Relaxed surfaces of InCdPS (Pmn21)

Miller indices refer to the conventional cell with roughly a = 4.2 Å, b = 8.3 Å, c = 5.9 Å. A slab's termination, or an adsorbate's site, needn't be the most stable one. Unless it was free, the lattice is the bulk crystal's, which may come from another functional.

A (100) slab (10 Cd, 10 In, 10 P and 10 S atoms), relaxed in r2SCAN+rVV10 with the first 16 atoms held:
40
Lattice="5.8697 0 0 0 8.3003 0 0 0 33.0404" pbc="T T F"
P 1.529 1.063 13.41
Cd 5.847 3.051 13.41
S 1.398 5.186 13.41
In 0.031 7.327 13.41
In 2.966 0.973 15.484
S 4.333 3.115 15.484
Cd 2.912 5.249 15.484
P 4.464 7.238 15.484
P 1.529 1.063 17.557
Cd 5.847 3.051 17.557
S 1.398 5.186 17.557
In 0.031 7.327 17.557
In 2.966 0.973 19.63
S 4.333 3.115 19.63
Cd 2.912 5.249 19.63
P 4.464 7.238 19.63
P 4.703 7.274 6.899
S 4.376 3.104 7.119
In 3.363 0.919 7.631
Cd 3.329 5.339 7.647
Cd 5.858 3.073 9.181
In 0.019 7.308 9.152
P 1.513 1.059 9.29
S 1.417 5.189 9.291
S 4.358 3.111 11.319
P 4.502 7.246 11.303
In 2.98 0.969 11.359
Cd 2.943 5.258 11.379
P 1.567 1.054 21.738
Cd 0.008 3.042 21.661
S 1.423 5.19 21.721
In 0.045 7.332 21.681
S 4.352 3.111 23.749
P 4.447 7.242 23.751
In 2.953 0.993 23.888
Cd 2.923 5.227 23.86
Cd 0.394 2.962 25.394
In 0.428 7.382 25.409
S 1.441 5.196 25.922
P 1.768 1.026 26.142
